Relaxed structures from a DFT study of F on O's site next to W on Hf's site in HfZrO4 (Pc)

They can include metastable forms and reference structures, such as a clean host or a free molecule. Learned potentials proposed many of the starting structures, and made any amorphous part.

A periodic cell (FHf23O95WZr24, charge -1, net moment 2 μB), relaxed in DD-r2SCAN (20.5% exact exchange):
144
Lattice="-5.2573 -10.0683 5.0593 -5.2122 5.0342 -10.1186 5.2723 -5.0342 -10.1186" pbc="T T T"
Zr -0.12 -1.135 -17.66
O -1.491 0.05 -16.558
O -1.344 -4.851 -16.44
O -0.658 -2.203 -15.873
Hf -2.395 -6.207 -15.187
Hf 0.222 -3.865 -15.158
Hf -2.382 -1.145 -15.182
O -3.789 -5.224 -13.922
O -1.179 -4.855 -13.919
O -3.763 -0.179 -13.916
O -1.105 0.185 -13.946
O -4.518 -7.886 -13.437
O -1.876 -7.204 -13.392
O -4.512 -2.874 -13.373
O 0.69 -2.952 -13.3
O -1.899 -2.165 -13.349
Zr -2.764 -8.89 -12.67
Zr -5.312 -6.194 -12.707
Zr -2.693 1.171 -12.672
Zr -0.125 -6.213 -12.64
Zr 2.492 -3.855 -12.646
Zr -2.742 -3.848 -12.636
Zr -0.143 -1.191 -12.631
O -3.946 -10.253 -11.359
O -1.346 -9.844 -11.392
O -4.017 -5.193 -11.383
O 1.252 -5.233 -11.369
O -1.377 -4.855 -11.372
O 3.871 -4.861 -11.395
O -3.978 -0.187 -11.373
O -1.362 0.191 -11.372
O -3.34 -7.76 -11.009
F -5.845 -7.254 -10.757
O -0.68 -7.208 -10.801
O -3.31 -2.851 -10.812
O 1.95 -2.864 -10.8
O -5.934 -2.206 -10.838
O -0.7 -2.186 -10.789
O -3.294 2.175 -10.826
Hf -2.401 -11.214 -10.124
Hf 0.203 -8.906 -10.115
Hf -2.411 -6.217 -10.097
Hf 2.825 -6.208 -10.119
Hf -5.048 -3.871 -10.111
Hf 0.205 -3.864 -10.115
Hf -2.419 -1.16 -10.105
Hf -5.028 1.182 -10.11
W -4.568 -8.899 -9.798
O -1.165 -9.912 -8.876
O -3.835 -5.258 -8.852
O 1.429 -5.237 -8.858
O -6.453 -4.829 -8.866
O -1.192 -4.814 -8.853
O 4.057 -4.84 -8.897
O -3.804 -0.183 -8.851
O -6.412 0.176 -8.864
O -1.181 0.2 -8.859
O -3.825 -10.495 -8.757
O -1.883 -12.268 -8.315
O 0.701 -7.915 -8.294
O -7.172 -7.158 -8.299
O 3.348 -7.218 -8.345
O -1.917 -7.146 -8.278
O -4.537 -2.885 -8.305
O 0.703 -2.866 -8.307
O -7.147 -2.152 -8.3
O -1.929 -2.143 -8.276
O -4.534 2.173 -8.298
O -4.664 -7.968 -7.957
Zr -0.142 -11.24 -7.58
Zr -2.807 -8.883 -7.613
Zr 2.496 -8.879 -7.588
Zr -0.145 -6.206 -7.58
Zr -2.762 -3.862 -7.582
Zr 2.485 -3.869 -7.596
Zr -8.006 -3.838 -7.588
Zr -5.37 -1.173 -7.585
Zr -0.139 -1.17 -7.593
Zr -2.769 1.197 -7.572
Zr -5.414 -6.178 -7.533
O -3.998 -10.276 -6.268
O 1.255 -10.26 -6.317
O -1.355 -9.895 -6.323
O -9.247 -5.229 -6.328
O -4.009 -5.211 -6.298
O 1.181 -5.191 -6.308
O -6.638 -4.835 -6.311
O -1.403 -4.837 -6.307
O -4.002 -0.188 -6.313
O -1.385 0.196 -6.318
O -0.708 -12.254 -5.77
O 1.926 -7.876 -5.783
O -0.692 -7.2 -5.752
O -8.56 -2.854 -5.785
O -3.322 -2.85 -5.764
O 1.975 -2.849 -5.757
O -5.937 -2.181 -5.774
O -0.683 -2.172 -5.767
O -3.297 -7.895 -5.667
O -5.95 -7.171 -5.676
O -3.309 2.167 -5.734
Hf 0.175 -13.941 -5.086
Hf -2.433 -11.224 -5.056
Hf -5.035 -8.881 -5.058
Hf 0.191 -8.888 -5.086
Hf 0.186 -3.858 -5.053
Hf -2.431 -1.168 -5.066
Hf -7.695 -6.206 -5.044
Hf -2.43 -6.208 -5.041
Hf -5.055 -3.855 -5.042
O -3.805 -10.253 -3.769
O -1.178 -9.871 -3.802
O -9.083 -5.216 -3.8
O -3.813 -5.217 -3.788
O -1.175 -4.851 -3.791
O -6.445 -4.843 -3.808
O -3.815 -0.219 -3.797
O -1.197 0.172 -3.807
O 0.719 -2.867 -3.256
O -1.917 -2.18 -3.262
O -1.894 -12.216 -3.199
O -4.55 -7.919 -3.199
O -7.188 -7.169 -3.208
O -1.924 -7.186 -3.212
O -4.545 -2.881 -3.23
Zr -2.766 -8.89 -2.507
Zr -5.396 -6.202 -2.535
Zr -0.133 -6.214 -2.522
Zr -2.763 -3.86 -2.515
Zr -0.158 -1.192 -2.531
O -1.404 -9.982 -1.255
O -4.007 -5.239 -1.252
O -1.386 -4.854 -1.253
O -4.038 -10.251 -1.24
O -3.319 -7.912 -0.678
O -5.95 -7.197 -0.713
O -3.333 -2.864 -0.71
O -0.717 -2.192 -0.733
Hf -2.518 -11.214 0.042
Hf -5.093 -8.882 0.002
Hf -2.445 -6.203 0.003
O -3.851 -10.251 1.257
O -3.82 -5.218 1.261
O -4.558 -7.911 1.814

A periodic cell (FHf23O95WZr24, charge +1, net moment 2 μB), relaxed in r2SCAN:
144
Lattice="-5.2808 -10.1022 5.078 -5.2348 5.0511 -10.1561 5.2962 -5.0511 -10.1561" pbc="T T T"
Zr -0.093 -1.174 -17.771
O -1.363 -4.858 -16.492
O -1.348 0.194 -16.493
O -0.672 -2.179 -15.949
Hf 0.232 -3.847 -15.25
Hf -2.418 -6.226 -15.229
Hf -2.412 -1.167 -15.239
O -3.787 -5.237 -13.954
O -1.16 -4.837 -13.983
O -3.795 -0.188 -13.97
O -1.155 0.191 -13.971
O -4.52 -7.936 -13.407
O -1.878 -7.204 -13.387
O -4.526 -2.883 -13.419
O 0.731 -2.888 -13.416
O -1.907 -2.17 -13.426
Zr -0.084 -6.178 -12.783
Zr -2.734 -8.915 -12.69
Zr -5.387 -6.239 -12.687
Zr -2.747 -3.862 -12.675
Zr 2.521 -3.862 -12.685
Zr -0.117 -1.184 -12.695
Zr -2.75 1.181 -12.688
O -3.973 -10.28 -11.414
O -1.296 -9.856 -11.37
O 1.237 -5.265 -11.418
O -4.029 -5.233 -11.395
O -1.38 -4.969 -11.414
O 3.879 -4.873 -11.409
O -4.003 -0.198 -11.413
O -1.373 0.179 -11.413
O -3.276 -7.897 -10.86
O -5.939 -7.241 -10.855
O -3.316 -2.878 -10.851
O 1.942 -2.874 -10.861
O -5.947 -2.192 -10.873
O -0.707 -2.226 -10.889
O -3.327 2.19 -10.86
F -0.665 -7.301 -10.839
Hf -2.402 -11.26 -10.152
Hf -5.047 -8.927 -10.151
Hf 2.829 -6.243 -10.152
Hf 0.203 -3.885 -10.153
Hf -2.43 -1.175 -10.155
Hf -5.059 1.168 -10.157
W 0.292 -9.058 -10.072
Hf -2.515 -6.184 -10.106
Hf -5.081 -3.869 -10.146
O -3.8 -10.285 -8.885
O -1.166 -9.907 -8.87
O 1.443 -5.255 -8.89
O -3.827 -5.226 -8.871
O -6.45 -4.863 -8.876
O -1.187 -4.871 -8.893
O 4.079 -4.87 -8.892
O -3.815 -0.19 -8.889
O -6.454 0.189 -8.889
O -1.18 0.188 -8.891
O 0.704 -7.958 -8.425
O -1.911 -7.217 -8.358
O -1.922 -12.265 -8.334
O -4.54 -7.919 -8.346
O -7.187 -7.22 -8.329
O 3.341 -7.218 -8.33
O -4.559 -2.88 -8.328
O 0.712 -2.888 -8.348
O -7.189 -2.163 -8.33
O -1.918 -2.165 -8.336
O -4.556 2.167 -8.335
Zr -0.142 -11.307 -7.588
Zr -2.762 -8.915 -7.605
Zr 2.514 -8.918 -7.607
Zr -5.414 -6.239 -7.593
Zr -0.139 -6.239 -7.612
Zr -8.038 -3.873 -7.61
Zr 2.497 -3.874 -7.615
Zr -2.767 -3.846 -7.592
Zr -5.397 -1.177 -7.605
Zr -0.128 -1.181 -7.614
Zr -2.763 1.186 -7.614
O -4.028 -10.297 -6.33
O 1.245 -10.289 -6.332
O -1.397 -9.924 -6.324
O -9.296 -5.243 -6.329
O -4.028 -5.237 -6.322
O 1.24 -5.239 -6.338
O -6.663 -4.86 -6.32
O -1.389 -4.872 -6.342
O -4.018 -0.177 -6.335
O -1.386 0.192 -6.336
O -0.711 -12.304 -5.778
O -3.341 -7.907 -5.789
O 1.915 -7.894 -5.823
O -0.711 -7.255 -5.804
O -5.978 -7.247 -5.781
O -8.603 -2.858 -5.778
O -3.339 -2.856 -5.784
O 1.932 -2.862 -5.789
O -5.965 -2.178 -5.768
O -0.708 -2.195 -5.79
O -3.328 2.208 -5.785
Hf 0.189 -13.988 -5.069
Hf -2.45 -11.282 -5.068
Hf -5.075 -8.931 -5.074
Hf 0.189 -8.931 -5.07
Hf -7.714 -6.228 -5.068
Hf -2.448 -6.222 -5.072
Hf -5.082 -3.875 -5.068
Hf 0.191 -3.875 -5.076
Hf -2.432 -1.172 -5.082
O -3.829 -10.292 -3.807
O -1.193 -9.918 -3.806
O -9.095 -5.239 -3.807
O -3.831 -5.231 -3.792
O -6.464 -4.857 -3.794
O -1.198 -4.86 -3.818
O -3.833 -0.184 -3.82
O -1.2 0.19 -3.811
O -1.932 -12.274 -3.251
O -4.564 -7.931 -3.257
O -1.929 -7.219 -3.262
O -4.567 -2.864 -3.262
O 0.695 -2.888 -3.257
O -1.943 -2.162 -3.255
O -7.198 -7.206 -3.244
Zr -0.145 -6.224 -2.55
Zr -2.78 -8.921 -2.533
Zr -5.408 -6.231 -2.526
Zr -2.792 -3.859 -2.521
Zr -0.154 -1.185 -2.534
O -4.04 -10.295 -1.255
O -1.396 -4.866 -1.262
O -1.411 -9.916 -1.25
O -4.005 -5.265 -1.23
O -3.344 -7.922 -0.702
O -5.979 -7.236 -0.707
O -3.405 -2.888 -0.686
O -0.745 -2.208 -0.712
Hf -2.46 -11.28 0.005
Hf -5.089 -8.93 0.002
Hf -2.429 -6.246 -0.005
O -3.847 -10.297 1.269
O -3.868 -5.266 1.261
O -4.588 -7.947 1.829

A periodic cell (FHf23O95WZr24, net moment 3 μB), relaxed in r2SCAN:
144
Lattice="-5.2808 -10.1022 5.078 -5.2348 5.0511 -10.1561 5.2962 -5.0511 -10.1561" pbc="T T T"
Zr -0.109 -1.176 -17.772
O -1.349 -4.871 -16.48
O -1.378 0.193 -16.488
O -0.682 -2.191 -15.952
O -3.281 -2.873 -15.877
Hf 0.232 -3.858 -15.254
Hf -2.419 -6.23 -15.218
Hf -2.41 -1.167 -15.218
O -1.157 -4.838 -13.973
O -3.795 -0.186 -13.957
O -1.149 0.187 -13.965
O -3.79 -5.238 -13.939
O -4.544 -7.931 -13.418
O -1.88 -7.206 -13.382
O -4.536 -2.892 -13.383
O 0.734 -2.882 -13.424
O -1.903 -2.16 -13.395
Zr -0.083 -6.193 -12.775
Zr -2.75 -8.935 -12.7
Zr -5.389 -6.232 -12.696
Zr -2.747 -3.865 -12.672
Zr 2.519 -3.855 -12.69
Zr -0.108 -1.182 -12.688
Zr -2.746 1.182 -12.68
O -1.487 -10.019 -11.504
O -4.058 -10.27 -11.409
O -4.028 -5.237 -11.395
O 1.24 -5.247 -11.42
O -1.377 -4.974 -11.411
O 3.891 -4.854 -11.416
O -4 -0.201 -11.407
O -1.367 0.179 -11.411
O -3.274 -7.905 -10.858
F -0.628 -7.318 -10.855
O -5.943 -7.237 -10.865
O 1.942 -2.869 -10.855
O -5.943 -2.18 -10.863
O -0.699 -2.225 -10.88
O -3.32 2.185 -10.866
O -3.307 -2.884 -10.839
Hf -2.416 -11.259 -10.163
Hf -5.061 -8.921 -10.152
Hf 2.85 -6.207 -10.156
Hf -5.081 -3.868 -10.153
Hf 0.2 -3.888 -10.15
Hf -2.427 -1.174 -10.154
Hf -5.061 1.174 -10.152
Hf -2.507 -6.198 -10.111
W 0.497 -8.955 -9.91
O -3.795 -10.284 -8.887
O -1.137 -9.922 -8.91
O 1.43 -5.268 -8.886
O -3.829 -5.234 -8.883
O -6.449 -4.869 -8.892
O -1.205 -4.854 -8.896
O 4.075 -4.849 -8.889
O -3.81 -0.189 -8.889
O -6.445 0.187 -8.888
O -1.174 0.178 -8.895
O -1.915 -7.206 -8.351
O -1.919 -12.267 -8.32
O -4.532 -7.923 -8.348
O -7.181 -7.229 -8.346
O 3.33 -7.209 -8.339
O -4.556 -2.887 -8.33
O 0.703 -2.898 -8.339
O -7.173 -2.179 -8.336
O -1.921 -2.161 -8.33
O -4.562 2.162 -8.328
O 0.665 -7.974 -8.114
Zr -0.143 -11.293 -7.6
Zr -2.737 -8.924 -7.63
Zr 2.522 -8.908 -7.567
Zr -5.409 -6.242 -7.609
Zr -0.158 -6.207 -7.576
Zr -8.036 -3.871 -7.618
Zr -2.771 -3.85 -7.605
Zr 2.491 -3.871 -7.611
Zr -5.399 -1.18 -7.61
Zr -0.129 -1.18 -7.614
Zr -2.758 1.189 -7.62
O -4.018 -10.293 -6.331
O 1.249 -10.304 -6.298
O -1.387 -9.912 -6.334
O -9.288 -5.241 -6.334
O -4.026 -5.242 -6.336
O 1.24 -5.237 -6.318
O -6.657 -4.866 -6.345
O -1.399 -4.858 -6.329
O -4.017 -0.187 -6.335
O -1.388 0.183 -6.34
O -0.71 -12.293 -5.767
O -3.328 -7.912 -5.788
O -5.973 -7.251 -5.806
O -8.593 -2.868 -5.77
O -3.334 -2.858 -5.791
O 1.927 -2.857 -5.787
O -5.968 -2.184 -5.774
O -0.703 -2.193 -5.785
O -3.335 2.202 -5.8
O -0.706 -7.22 -5.731
Hf 0.194 -13.978 -5.075
Hf -2.446 -11.273 -5.072
Hf -5.068 -8.919 -5.069
Hf 0.197 -8.922 -5.069
Hf -7.707 -6.227 -5.078
Hf -2.456 -6.225 -5.061
Hf -5.082 -3.881 -5.086
Hf 0.189 -3.871 -5.064
Hf -2.433 -1.176 -5.082
O -3.831 -10.293 -3.807
O -1.198 -9.908 -3.813
O -9.104 -5.254 -3.813
O -3.843 -5.229 -3.805
O -6.465 -4.855 -3.838
O -1.202 -4.854 -3.81
O -3.833 -0.186 -3.819
O -1.203 0.189 -3.813
O -4.57 -7.926 -3.253
O -7.192 -7.236 -3.291
O -4.567 -2.866 -3.278
O -1.934 -2.165 -3.257
O -1.949 -12.262 -3.244
O -1.944 -7.202 -3.231
O 0.698 -2.889 -3.249
Zr -2.793 -8.911 -2.531
Zr -5.428 -6.2 -2.503
Zr -0.148 -6.222 -2.543
Zr -2.8 -3.869 -2.533
Zr -0.149 -1.183 -2.535
O -4.04 -10.294 -1.256
O -1.41 -9.909 -1.258
O -1.389 -4.847 -1.258
O -4.006 -5.268 -1.239
O -3.335 -7.931 -0.682
O -5.979 -7.262 -0.7
O -3.336 -2.825 -0.736
O -0.709 -2.177 -0.696
Hf -2.459 -11.274 -0.004
Hf -5.089 -8.93 0.008
Hf -2.436 -6.231 -0.009
O -3.844 -10.308 1.269
O -3.823 -5.326 1.341
O -4.594 -7.962 1.845

A periodic cell (FHf23O95WZr24, charge -1, net moment 2 μB), relaxed in r2SCAN:
144
Lattice="-5.2808 -10.1022 5.078 -5.2348 5.0511 -10.1561 5.2962 -5.0511 -10.1561" pbc="T T T"
Zr -0.118 -1.138 -17.728
O -1.499 0.051 -16.616
O -1.352 -4.866 -16.497
O -0.661 -2.212 -15.93
Hf -2.403 -6.228 -15.246
Hf 0.226 -3.876 -15.216
Hf -2.393 -1.15 -15.242
O -3.801 -5.244 -13.973
O -1.179 -4.868 -13.97
O -3.773 -0.182 -13.966
O -1.101 0.192 -14.004
O -4.542 -7.917 -13.486
O -1.889 -7.226 -13.441
O 0.692 -2.96 -13.352
O -4.535 -2.886 -13.424
O -1.91 -2.17 -13.399
Zr -5.336 -6.215 -12.758
Zr -2.773 -8.923 -12.726
Zr -0.125 -6.233 -12.688
Zr -2.752 -3.862 -12.684
Zr 2.504 -3.866 -12.695
Zr -0.145 -1.193 -12.681
Zr -2.703 1.175 -12.722
O -3.969 -10.287 -11.395
O -1.353 -9.875 -11.433
O 1.253 -5.251 -11.407
O -4.036 -5.215 -11.421
O -1.388 -4.871 -11.409
O 3.885 -4.877 -11.434
O -3.999 -0.189 -11.411
O -1.37 0.192 -11.412
O -3.352 -7.796 -11.046
O -3.325 -2.858 -10.85
O -5.961 -2.218 -10.877
O -3.309 2.184 -10.865
F -5.869 -7.285 -10.796
O -0.684 -7.235 -10.837
O 1.958 -2.871 -10.837
O -0.704 -2.196 -10.829
Hf -2.407 -11.247 -10.164
Hf 0.205 -8.936 -10.155
Hf 2.839 -6.228 -10.158
Hf -5.068 -3.885 -10.151
Hf 0.207 -3.877 -10.154
Hf -2.422 -6.241 -10.133
Hf -2.429 -1.165 -10.145
Hf -5.049 1.186 -10.149
W -4.574 -8.927 -9.833
O -1.165 -9.941 -8.908
O -3.848 -5.277 -8.883
O 1.441 -5.258 -8.89
O 4.08 -4.854 -8.929
O -6.479 -4.842 -8.901
O -1.193 -4.829 -8.885
O -3.815 -0.186 -8.882
O -6.435 0.178 -8.897
O -1.181 0.202 -8.892
O -3.838 -10.527 -8.79
O 3.359 -7.24 -8.378
O -1.896 -12.304 -8.346
O 0.701 -7.945 -8.326
O -7.206 -7.181 -8.333
O -1.928 -7.168 -8.306
O -4.56 -2.897 -8.337
O 0.702 -2.878 -8.338
O -7.183 -2.157 -8.331
O -1.941 -2.149 -8.308
O -4.559 2.178 -8.33
O -4.685 -7.999 -7.991
Zr -0.141 -11.278 -7.611
Zr -2.815 -8.91 -7.634
Zr 2.508 -8.909 -7.619
Zr -5.437 -6.197 -7.565
Zr -0.144 -6.227 -7.611
Zr -8.04 -3.851 -7.619
Zr -2.773 -3.876 -7.613
Zr 2.498 -3.881 -7.627
Zr -5.391 -1.176 -7.616
Zr -0.139 -1.174 -7.624
Zr -2.781 1.203 -7.602
O -4.017 -10.31 -6.288
O 1.258 -10.296 -6.337
O -1.362 -9.929 -6.342
O -9.291 -5.248 -6.348
O -4.028 -5.23 -6.317
O 1.184 -5.21 -6.327
O -6.669 -4.851 -6.333
O -1.412 -4.851 -6.326
O -4.023 -0.189 -6.332
O -1.395 0.198 -6.338
O -0.712 -12.3 -5.79
O 1.933 -7.899 -5.804
O -0.697 -7.229 -5.772
O -8.597 -2.862 -5.803
O -3.336 -2.856 -5.784
O 1.983 -2.856 -5.777
O -5.963 -2.191 -5.792
O -0.686 -2.181 -5.786
O -3.325 2.18 -5.755
O -3.314 -7.917 -5.686
O -5.978 -7.201 -5.697
Hf 0.176 -13.988 -5.107
Hf -2.442 -11.263 -5.077
Hf -5.056 -8.911 -5.077
Hf 0.194 -8.919 -5.107
Hf -7.726 -6.228 -5.067
Hf -2.438 -6.228 -5.061
Hf -5.074 -3.867 -5.064
Hf 0.187 -3.869 -5.074
Hf -2.441 -1.17 -5.086
O -3.817 -10.29 -3.782
O -1.18 -9.9 -3.816
O -9.12 -5.239 -3.814
O -3.824 -5.236 -3.801
O -6.468 -4.858 -3.824
O -1.174 -4.865 -3.804
O -3.828 -0.222 -3.809
O -1.198 0.175 -3.821
O 0.719 -2.879 -3.268
O -1.93 -2.186 -3.275
O -1.906 -12.255 -3.214
O -4.573 -7.948 -3.212
O -7.222 -7.191 -3.222
O -1.935 -7.208 -3.224
O -4.569 -2.892 -3.242
Zr -2.777 -8.92 -2.518
Zr -5.418 -6.222 -2.547
Zr -0.131 -6.235 -2.533
Zr -2.774 -3.873 -2.526
Zr -0.158 -1.196 -2.543
O -1.413 -10.017 -1.257
O -4.027 -5.258 -1.253
O -1.396 -4.871 -1.254
O -4.06 -10.286 -1.242
O -3.334 -7.936 -0.678
O -5.977 -7.224 -0.715
O -3.349 -2.87 -0.712
O -0.721 -2.202 -0.734
Hf -2.53 -11.251 0.039
Hf -5.116 -8.912 0
Hf -2.455 -6.224 0.001
O -3.865 -10.288 1.262
O -3.833 -5.238 1.266
O -4.583 -7.94 1.82
